Relaxed structures from a DFT study of HBr adsorbed on Ge(100)-(2×1), with one OH and one H on each dimer, and every OH on the same side of the row

They can include metastable forms and reference structures, such as a clean host or a free molecule. Learned potentials proposed many of the starting structures, and made any amorphous part.

A slab (BrGe56H25O4), relaxed in r2SCAN+rVV10 with the first 32 atoms held:
86
Lattice="11.3135 0 0 0 11.3135 0 0 0 28" pbc="T T F"
H 3.679 0.85 5.012
H 9.329 0.845 5
H 4.81 1.982 5.005
H 10.466 1.981 5.005
H 0.845 3.673 5
H 6.507 3.678 5.011
H 1.98 4.81 5.005
H 7.639 4.811 5.005
H 3.673 6.502 5
H 9.335 6.507 5.012
H 4.809 7.638 5.005
H 10.467 7.639 5.005
H 0.85 9.335 5.012
H 6.502 9.33 5
H 1.982 10.467 5.005
H 7.637 10.466 5.005
Ge 2.828 0 5.94
Ge 8.485 0 5.94
Ge 0 2.828 5.94
Ge 5.657 2.828 5.94
Ge 2.828 5.657 5.94
Ge 8.485 5.657 5.94
Ge 0 8.485 5.94
Ge 5.657 8.485 5.94
Ge 1.414 1.414 7.354
Ge 7.071 1.414 7.354
Ge 4.243 4.243 7.354
Ge 9.899 4.243 7.354
Ge 1.414 7.071 7.354
Ge 7.071 7.071 7.354
Ge 4.243 9.899 7.354
Ge 9.899 9.899 7.354
Ge 11.293 0.024 8.761
Ge 2.804 2.847 8.762
Ge 8.506 2.825 8.765
Ge 0.015 5.622 8.756
Ge 5.641 5.678 8.765
Ge 2.863 8.466 8.755
Ge 8.462 8.505 8.76
Ge 5.665 11.292 8.758
Ge 4.232 1.409 10.097
Ge 7.085 4.265 10.114
Ge 9.879 7.041 10.081
Ge 1.445 9.917 10.077
Ge 9.91 1.436 10.249
Ge 7.057 9.897 10.242
Ge 1.395 4.223 10.255
Ge 4.25 7.073 10.253
Ge 5.681 2.808 11.437
Ge 0.054 8.431 11.371
Ge 2.794 0.039 11.502
Ge 8.485 5.673 11.531
Ge 8.464 0.03 11.663
Ge 2.828 5.637 11.675
Ge 5.657 8.493 11.727
Ge 11.292 2.839 11.761
Ge 9.977 9.793 12.818
Ge 4.315 4.148 12.941
Ge 7.004 1.493 13.025
Ge 1.344 7.107 12.984
Ge 4.17 9.996 13.003
Ge 1.463 1.394 13.129
Ge 9.806 4.309 13.093
Ge 7.12 7.029 13.099
Ge 0.547 10.654 14.086
Ge 9.111 8.008 14.208
Ge 2.347 8.939 14.245
Ge 5.156 0.512 14.289
Ge 3.418 2.318 14.298
Ge 7.929 3.351 14.325
Ge 6.134 5.104 14.262
Ge 10.821 6.17 14.302
H 5.537 0.132 15.727
H 2.624 8.629 15.721
H 8.216 2.981 15.78
H 11.201 5.893 15.761
O 9.042 8.945 15.793
Br 11.236 2.493 15.911
O 5.59 5.569 15.906
O 11.119 10.793 15.901
O 3.199 2.928 15.96
H 10.286 10.258 15.984
H 10.979 0.477 16.087
H 2.254 2.866 16.203
H 4.926 4.944 16.227
H 8.73 8.428 16.543

A slab (BrGe56H25O4), relaxed in r2SCAN+rVV10 with the first 32 atoms held:
86
Lattice="11.3135 0 0 0 11.3135 0 0 0 28" pbc="T T F"
H 3.679 0.85 5.012
H 9.329 0.845 5
H 4.81 1.982 5.005
H 10.466 1.981 5.005
H 0.845 3.673 5
H 6.507 3.678 5.011
H 1.98 4.81 5.005
H 7.639 4.811 5.005
H 3.673 6.502 5
H 9.335 6.507 5.012
H 4.809 7.638 5.005
H 10.467 7.639 5.005
H 0.85 9.335 5.012
H 6.502 9.33 5
H 1.982 10.467 5.005
H 7.637 10.466 5.005
Ge 2.828 0 5.94
Ge 8.485 0 5.94
Ge 0 2.828 5.94
Ge 5.657 2.828 5.94
Ge 2.828 5.657 5.94
Ge 8.485 5.657 5.94
Ge 0 8.485 5.94
Ge 5.657 8.485 5.94
Ge 1.414 1.414 7.354
Ge 7.071 1.414 7.354
Ge 4.243 4.243 7.354
Ge 9.899 4.243 7.354
Ge 1.414 7.071 7.354
Ge 7.071 7.071 7.354
Ge 4.243 9.899 7.354
Ge 9.899 9.899 7.354
Ge 11.297 0.019 8.762
Ge 2.809 2.846 8.762
Ge 8.51 2.799 8.755
Ge 0.026 5.635 8.756
Ge 5.632 5.683 8.758
Ge 2.84 8.472 8.762
Ge 8.462 8.507 8.761
Ge 5.674 11.298 8.765
Ge 4.237 1.414 10.109
Ge 7.074 4.24 10.07
Ge 9.912 7.076 10.079
Ge 1.407 9.9 10.11
Ge 1.418 4.239 10.249
Ge 4.233 7.077 10.246
Ge 9.904 1.408 10.251
Ge 7.066 9.903 10.251
Ge 8.511 5.636 11.419
Ge 5.67 2.838 11.458
Ge 11.3 8.484 11.476
Ge 2.836 11.299 11.489
Ge 0.006 2.825 11.706
Ge 2.81 5.675 11.704
Ge 5.64 8.494 11.703
Ge 8.491 11.307 11.706
Ge 7.161 6.991 12.924
Ge 1.446 1.305 13.034
Ge 7.01 1.488 12.995
Ge 4.337 4.223 13.006
Ge 9.838 4.319 13.001
Ge 1.338 7.162 13.024
Ge 9.956 9.821 13.034
Ge 4.158 9.954 13.061
Ge 3.433 2.249 14.11
Ge 6.268 5.144 14.228
Ge 5.2 0.485 14.291
Ge 7.996 3.326 14.263
Ge 10.788 6.179 14.27
Ge 8.978 7.932 14.256
Ge 2.305 8.988 14.343
Ge 0.499 10.74 14.328
H 5.572 0.223 15.748
H 8.351 2.974 15.715
H 11.157 5.784 15.711
H 2.68 8.534 15.754
O 5.994 5.863 15.861
O 8.41 8.343 15.898
O 11.125 11.189 15.897
O 3.083 2.797 15.965
H 2.267 3.307 16.063
H 7.704 7.738 16.164
H 0.544 0 16.532
H 2.948 1.864 16.519
H 5.738 5.211 16.522
Br 2.784 0.147 17.146

A slab (BrGe56H25O4), relaxed in r2SCAN+rVV10 with the first 32 atoms held:
86
Lattice="11.3135 0 0 0 11.3135 0 0 0 28" pbc="T T F"
H 3.679 0.85 5.012
H 9.329 0.845 5
H 4.81 1.982 5.005
H 10.466 1.981 5.005
H 0.845 3.673 5
H 6.507 3.678 5.011
H 1.98 4.81 5.005
H 7.639 4.811 5.005
H 3.673 6.502 5
H 9.335 6.507 5.012
H 4.809 7.638 5.005
H 10.467 7.639 5.005
H 0.85 9.335 5.012
H 6.502 9.33 5
H 1.982 10.467 5.005
H 7.637 10.466 5.005
Ge 2.828 0 5.94
Ge 8.485 0 5.94
Ge 0 2.828 5.94
Ge 5.657 2.828 5.94
Ge 2.828 5.657 5.94
Ge 8.485 5.657 5.94
Ge 0 8.485 5.94
Ge 5.657 8.485 5.94
Ge 1.414 1.414 7.354
Ge 7.071 1.414 7.354
Ge 4.243 4.243 7.354
Ge 9.899 4.243 7.354
Ge 1.414 7.071 7.354
Ge 7.071 7.071 7.354
Ge 4.243 9.899 7.354
Ge 9.899 9.899 7.354
Ge 11.293 0.02 8.76
Ge 2.809 2.847 8.758
Ge 8.509 2.81 8.754
Ge 0.01 5.641 8.765
Ge 5.636 5.683 8.76
Ge 2.85 8.472 8.76
Ge 8.464 8.503 8.764
Ge 5.677 11.284 8.76
Ge 4.238 1.401 10.085
Ge 7.082 4.25 10.08
Ge 9.882 7.065 10.113
Ge 1.426 9.916 10.098
Ge 9.895 1.41 10.244
Ge 1.411 4.244 10.24
Ge 4.258 7.095 10.249
Ge 7.06 9.878 10.257
Ge 5.684 2.806 11.415
Ge 8.439 5.676 11.498
Ge 0.017 8.481 11.453
Ge 2.849 11.307 11.488
Ge 11.311 2.824 11.691
Ge 2.838 5.672 11.669
Ge 8.465 11.31 11.693
Ge 5.649 8.495 11.76
Ge 4.336 4.173 12.909
Ge 1.485 1.362 13.008
Ge 6.991 1.48 13.003
Ge 9.813 4.293 12.98
Ge 1.386 7.162 13.002
Ge 9.993 9.862 12.99
Ge 7.063 6.979 13.13
Ge 4.185 9.991 13.082
Ge 9.112 7.877 14.1
Ge 3.389 2.353 14.197
Ge 10.868 6.112 14.227
Ge 5.134 0.564 14.304
Ge 7.991 3.308 14.266
Ge 6.16 5.011 14.306
Ge 2.325 9.002 14.312
Ge 0.564 10.792 14.258
H 8.369 2.925 15.704
H 11.141 5.833 15.717
H 5.485 0.323 15.772
O 3.092 3.107 15.815
H 2.628 8.62 15.765
Br 5.879 8.629 15.774
O 0.154 0.095 15.899
O 5.641 5.166 16.006
O 8.783 8.354 15.998
H 7.716 8.527 16.036
H 4.81 4.687 16.142
H 2.666 2.5 16.431
H 10.966 10.766 16.411
H 8.943 7.595 16.577

A slab (BrGe56H25O4), relaxed in r2SCAN+rVV10 with the first 32 atoms held:
86
Lattice="11.3135 0 0 0 11.3135 0 0 0 28" pbc="T T F"
H 3.679 0.85 5.012
H 9.329 0.845 5
H 4.81 1.982 5.005
H 10.466 1.981 5.005
H 0.845 3.673 5
H 6.507 3.678 5.011
H 1.98 4.81 5.005
H 7.639 4.811 5.005
H 3.673 6.502 5
H 9.335 6.507 5.012
H 4.809 7.638 5.005
H 10.467 7.639 5.005
H 0.85 9.335 5.012
H 6.502 9.33 5
H 1.982 10.467 5.005
H 7.637 10.466 5.005
Ge 2.828 0 5.94
Ge 8.485 0 5.94
Ge 0 2.828 5.94
Ge 5.657 2.828 5.94
Ge 2.828 5.657 5.94
Ge 8.485 5.657 5.94
Ge 0 8.485 5.94
Ge 5.657 8.485 5.94
Ge 1.414 1.414 7.354
Ge 7.071 1.414 7.354
Ge 4.243 4.243 7.354
Ge 9.899 4.243 7.354
Ge 1.414 7.071 7.354
Ge 7.071 7.071 7.354
Ge 4.243 9.899 7.354
Ge 9.899 9.899 7.354
Ge 11.293 0.026 8.759
Ge 2.808 2.846 8.764
Ge 8.506 2.816 8.761
Ge 0.02 5.627 8.76
Ge 5.636 5.677 8.76
Ge 2.853 8.466 8.754
Ge 8.466 8.504 8.759
Ge 5.666 11.298 8.766
Ge 4.224 1.408 10.114
Ge 7.082 4.259 10.098
Ge 9.894 7.057 10.085
Ge 1.426 9.907 10.08
Ge 9.915 1.439 10.249
Ge 4.238 7.066 10.244
Ge 7.067 9.9 10.241
Ge 1.403 4.221 10.258
Ge 0.028 8.463 11.415
Ge 2.781 0.019 11.499
Ge 5.673 2.824 11.453
Ge 8.505 5.651 11.49
Ge 8.495 0.015 11.669
Ge 2.808 5.654 11.694
Ge 5.653 8.48 11.692
Ge 11.306 2.838 11.76
Ge 9.994 9.831 12.907
Ge 7.043 1.505 13.001
Ge 4.336 4.206 12.991
Ge 7.141 7.019 13.01
Ge 1.334 7.136 13.004
Ge 4.155 9.95 12.981
Ge 1.408 1.325 13.133
Ge 9.842 4.334 13.082
Ge 3.458 2.22 14.103
Ge 5.213 0.454 14.227
Ge 9.046 8.012 14.196
Ge 7.982 3.345 14.312
Ge 6.221 5.133 14.259
Ge 10.79 6.221 14.305
Ge 2.333 8.965 14.267
Ge 0.502 10.669 14.308
H 5.488 0.173 15.717
H 2.712 8.581 15.704
Br 0.235 2.985 15.762
H 8.287 2.962 15.764
H 11.139 5.982 15.773
O 8.756 8.771 15.814
O 5.81 5.737 15.905
O 3.134 2.698 16.003
H 2.067 2.871 16.038
O 11.287 10.821 16.006
H 10.464 10.327 16.138
H 5.292 5.096 16.403
H 8.339 8.165 16.436
H 3.295 1.94 16.582

A slab (BrGe56H25O4), relaxed in r2SCAN+rVV10 with the first 32 atoms held:
86
Lattice="11.3135 0 0 0 11.3135 0 0 0 28" pbc="T T F"
H 3.679 0.85 5.012
H 9.329 0.845 5
H 4.81 1.982 5.005
H 10.466 1.981 5.005
H 0.845 3.673 5
H 6.507 3.678 5.011
H 1.98 4.81 5.005
H 7.639 4.811 5.005
H 3.673 6.502 5
H 9.335 6.507 5.012
H 4.809 7.638 5.005
H 10.467 7.639 5.005
H 0.85 9.335 5.012
H 6.502 9.33 5
H 1.982 10.467 5.005
H 7.637 10.466 5.005
Ge 2.828 0 5.94
Ge 8.485 0 5.94
Ge 0 2.828 5.94
Ge 5.657 2.828 5.94
Ge 2.828 5.657 5.94
Ge 8.485 5.657 5.94
Ge 0 8.485 5.94
Ge 5.657 8.485 5.94
Ge 1.414 1.414 7.354
Ge 7.071 1.414 7.354
Ge 4.243 4.243 7.354
Ge 9.899 4.243 7.354
Ge 1.414 7.071 7.354
Ge 7.071 7.071 7.354
Ge 4.243 9.899 7.354
Ge 9.899 9.899 7.354
Ge 11.291 0.019 8.761
Ge 8.496 2.804 8.76
Ge 2.809 2.852 8.761
Ge 0.028 5.643 8.759
Ge 5.633 5.676 8.762
Ge 2.842 8.457 8.76
Ge 8.467 8.507 8.76
Ge 5.682 11.302 8.759
Ge 4.258 1.433 10.093
Ge 7.057 4.233 10.096
Ge 9.916 7.085 10.09
Ge 1.404 9.887 10.091
Ge 9.891 1.41 10.246
Ge 7.074 9.906 10.245
Ge 1.423 4.252 10.252
Ge 4.228 7.058 10.253
Ge 8.519 5.631 11.417
Ge 2.861 11.286 11.417
Ge 5.639 2.851 11.508
Ge 11.306 8.498 11.499
Ge 8.48 0.003 11.719
Ge 11.309 2.835 11.679
Ge 2.826 5.653 11.746
Ge 5.654 8.481 11.675
Ge 1.508 1.334 12.908
Ge 7.16 6.984 12.909
Ge 6.997 1.492 13.022
Ge 9.835 4.31 13.004
Ge 1.325 7.137 13.043
Ge 4.187 9.964 12.997
Ge 4.296 4.181 13.112
Ge 9.947 9.84 13.066
Ge 6.258 5.16 14.243
Ge 8.972 7.925 14.246
Ge 0.574 10.826 14.218
Ge 5.153 0.494 14.275
Ge 3.336 2.225 14.261
Ge 7.987 3.341 14.276
Ge 10.766 6.172 14.285
Ge 2.315 9.016 14.255
H 5.504 0.111 15.721
H 8.363 2.992 15.724
H 11.085 5.8 15.737
H 2.686 8.712 15.725
O 0.373 0.264 15.853
O 2.769 2.532 15.94
O 6.117 5.907 15.879
O 8.432 8.354 15.902
H 2.029 1.941 16.145
H 7.746 7.734 16.188
H 5.372 5.549 16.381
Br 2.814 5.412 16.51
H 2.898 6.84 16.519
H 11.232 11.003 16.478

A slab (BrGe56H25O4), relaxed in r2SCAN+rVV10 with the first 32 atoms held:
86
Lattice="11.3135 0 0 0 11.3135 0 0 0 28" pbc="T T F"
H 3.679 0.85 5.012
H 9.329 0.845 5
H 4.81 1.982 5.005
H 10.466 1.981 5.005
H 0.845 3.673 5
H 6.507 3.678 5.011
H 1.98 4.81 5.005
H 7.639 4.811 5.005
H 3.673 6.502 5
H 9.335 6.507 5.012
H 4.809 7.638 5.005
H 10.467 7.639 5.005
H 0.85 9.335 5.012
H 6.502 9.33 5
H 1.982 10.467 5.005
H 7.637 10.466 5.005
Ge 2.828 0 5.94
Ge 8.485 0 5.94
Ge 0 2.828 5.94
Ge 5.657 2.828 5.94
Ge 2.828 5.657 5.94
Ge 8.485 5.657 5.94
Ge 0 8.485 5.94
Ge 5.657 8.485 5.94
Ge 1.414 1.414 7.354
Ge 7.071 1.414 7.354
Ge 4.243 4.243 7.354
Ge 9.899 4.243 7.354
Ge 1.414 7.071 7.354
Ge 7.071 7.071 7.354
Ge 4.243 9.899 7.354
Ge 9.899 9.899 7.354
Ge 11.293 0.024 8.76
Ge 2.805 2.849 8.76
Ge 8.51 2.817 8.76
Ge 0.012 5.631 8.761
Ge 5.638 5.68 8.761
Ge 2.856 8.47 8.759
Ge 8.463 8.503 8.761
Ge 5.671 11.287 8.76
Ge 4.232 1.405 10.089
Ge 7.085 4.259 10.095
Ge 9.888 7.06 10.096
Ge 1.428 9.912 10.088
Ge 9.903 1.423 10.249
Ge 1.404 4.236 10.25
Ge 7.061 9.889 10.249
Ge 4.249 7.077 10.25
Ge 5.686 2.802 11.42
Ge 0.033 8.46 11.42
Ge 2.817 0.014 11.492
Ge 8.472 5.675 11.507
Ge 8.481 0 11.678
Ge 11.308 2.831 11.729
Ge 2.824 5.658 11.682
Ge 5.656 8.482 11.732
Ge 4.332 4.158 12.918
Ge 9.992 9.819 12.913
Ge 7.009 1.479 12.999
Ge 9.818 4.318 13.036
Ge 1.351 7.138 13.005
Ge 4.162 9.973 13.023
Ge 1.469 1.353 13.073
Ge 7.128 7.013 13.096
Ge 3.417 2.325 14.228
Ge 9.079 8.002 14.243
Ge 5.156 0.511 14.269
Ge 7.965 3.324 14.284
Ge 6.157 5.075 14.256
Ge 10.81 6.178 14.278
Ge 2.307 8.994 14.278
Ge 0.5 10.743 14.253
H 5.523 0.17 15.722
H 8.317 2.919 15.721
H 11.204 5.834 15.725
H 2.666 8.616 15.724
O 3.193 3.067 15.865
O 5.572 5.457 15.917
O 8.878 8.787 15.856
O 11.265 11.15 15.912
H 4.855 4.85 16.153
H 10.544 10.555 16.162
H 2.776 2.465 16.49
H 8.505 8.171 16.501
Br 8.085 5.822 17.467
H 9.401 5.948 18

A slab (BrGe56H25O4), relaxed in r2SCAN+rVV10 with the first 32 atoms held:
86
Lattice="11.3135 0 0 0 11.3135 0 0 0 28" pbc="T T F"
H 3.679 0.85 5.012
H 9.329 0.845 5
H 4.81 1.982 5.005
H 10.466 1.981 5.005
H 0.845 3.673 5
H 6.507 3.678 5.011
H 1.98 4.81 5.005
H 7.639 4.811 5.005
H 3.673 6.502 5
H 9.335 6.507 5.012
H 4.809 7.638 5.005
H 10.467 7.639 5.005
H 0.85 9.335 5.012
H 6.502 9.33 5
H 1.982 10.467 5.005
H 7.637 10.466 5.005
Ge 2.828 0 5.94
Ge 8.485 0 5.94
Ge 0 2.828 5.94
Ge 5.657 2.828 5.94
Ge 2.828 5.657 5.94
Ge 8.485 5.657 5.94
Ge 0 8.485 5.94
Ge 5.657 8.485 5.94
Ge 1.414 1.414 7.354
Ge 7.071 1.414 7.354
Ge 4.243 4.243 7.354
Ge 9.899 4.243 7.354
Ge 1.414 7.071 7.354
Ge 7.071 7.071 7.354
Ge 4.243 9.899 7.354
Ge 9.899 9.899 7.354
Ge 11.29 0.02 8.76
Ge 8.493 2.808 8.758
Ge 2.808 2.853 8.761
Ge 0.021 5.654 8.765
Ge 5.632 5.676 8.763
Ge 2.843 8.451 8.756
Ge 8.469 8.506 8.764
Ge 5.691 11.295 8.755
Ge 4.273 1.433 10.076
Ge 7.061 4.238 10.098
Ge 9.913 7.094 10.114
Ge 1.393 9.87 10.081
Ge 9.884 1.412 10.242
Ge 1.425 4.265 10.249
Ge 4.223 7.052 10.256
Ge 7.078 9.902 10.253
Ge 8.508 5.637 11.438
Ge 2.881 11.26 11.371
Ge 5.622 2.867 11.501
Ge 0 8.502 11.531
Ge 8.484 0.008 11.726
Ge 11.293 2.858 11.662
Ge 5.656 8.466 11.676
Ge 2.806 5.668 11.762
Ge 1.491 1.309 12.817
Ge 7.142 6.977 12.942
Ge 6.997 1.51 13.003
Ge 9.832 4.322 13.024
Ge 4.171 9.936 12.984
Ge 4.292 4.222 13.128
Ge 1.32 7.138 13.093
Ge 9.947 9.858 13.099
Ge 3.374 2.169 14.085
Ge 5.174 0.455 14.244
Ge 0.625 10.837 14.208
Ge 7.985 3.34 14.288
Ge 6.246 5.145 14.298
Ge 10.757 6.179 14.325
Ge 8.962 7.933 14.262
Ge 2.334 8.999 14.302
H 5.449 0.146 15.721
H 8.364 2.959 15.726
O 0.557 0.464 15.791
H 11.045 5.809 15.78
H 2.714 8.723 15.761
O 2.634 2.308 15.9
Br 2.753 5.322 15.907
O 8.421 8.398 15.907
H 1.8 1.774 15.982
O 6.031 5.749 15.963
H 2.497 3.306 16.087
H 5.086 5.689 16.206
H 7.758 7.771 16.23
H 0.246 11.261 16.543

A slab (BrGe56H25O4), relaxed in r2SCAN+rVV10 with the first 32 atoms held:
86
Lattice="11.3135 0 0 0 11.3135 0 0 0 28" pbc="T T F"
H 3.679 0.85 5.012
H 9.329 0.845 5
H 4.81 1.982 5.005
H 10.466 1.981 5.005
H 0.845 3.673 5
H 6.507 3.678 5.011
H 1.98 4.81 5.005
H 7.639 4.811 5.005
H 3.673 6.502 5
H 9.335 6.507 5.012
H 4.809 7.638 5.005
H 10.467 7.639 5.005
H 0.85 9.335 5.012
H 6.502 9.33 5
H 1.982 10.467 5.005
H 7.637 10.466 5.005
Ge 2.828 0 5.94
Ge 8.485 0 5.94
Ge 0 2.828 5.94
Ge 5.657 2.828 5.94
Ge 2.828 5.657 5.94
Ge 8.485 5.657 5.94
Ge 0 8.485 5.94
Ge 5.657 8.485 5.94
Ge 1.414 1.414 7.354
Ge 7.071 1.414 7.354
Ge 4.243 4.243 7.354
Ge 9.899 4.243 7.354
Ge 1.414 7.071 7.354
Ge 7.071 7.071 7.354
Ge 4.243 9.899 7.354
Ge 9.899 9.899 7.354
Ge 11.29 0.021 8.761
Ge 2.812 2.848 8.761
Ge 8.502 2.813 8.764
Ge 0.025 5.628 8.756
Ge 5.638 5.674 8.763
Ge 2.854 8.463 8.756
Ge 8.46 8.511 8.758
Ge 5.669 11.3 8.763
Ge 4.235 1.415 10.11
Ge 7.066 4.243 10.109
Ge 9.902 7.069 10.07
Ge 1.427 9.905 10.079
Ge 4.246 7.067 10.249
Ge 7.062 9.906 10.246
Ge 9.895 1.418 10.251
Ge 1.419 4.236 10.251
Ge 0.026 8.464 11.419
Ge 2.816 -0.001 11.476
Ge 5.665 2.814 11.49
Ge 8.498 5.666 11.458
Ge 8.469 0.009 11.703
Ge 0.007 2.822 11.706
Ge 2.835 5.653 11.706
Ge 5.639 8.503 11.704
Ge 9.99 9.82 12.924
Ge 1.472 1.336 13.034
Ge 4.274 4.133 13.035
Ge 9.839 4.316 12.995
Ge 1.353 7.147 13.001
Ge 7.166 7.052 13.007
Ge 4.167 9.99 13.024
Ge 6.987 1.468 13.061
Ge 6.262 5.077 14.109
Ge 9.097 7.972 14.229
Ge 5.134 0.503 14.343
Ge 3.328 2.255 14.329
Ge 8.029 3.313 14.291
Ge 10.825 6.154 14.262
Ge 2.304 9.007 14.27
Ge 0.494 10.76 14.256
H 8.402 3.051 15.748
H 11.18 5.803 15.715
H 2.673 8.613 15.711
H 5.51 0.047 15.754
O 2.64 2.703 15.898
O 8.825 8.69 15.862
O 11.238 11.171 15.897
O 5.911 5.622 15.965
H 5.095 6.131 16.064
H 10.532 10.567 16.163
H 3.373 2.827 16.532
H 5.777 4.688 16.518
H 8.579 8.037 16.525
Br 5.615 2.969 17.144
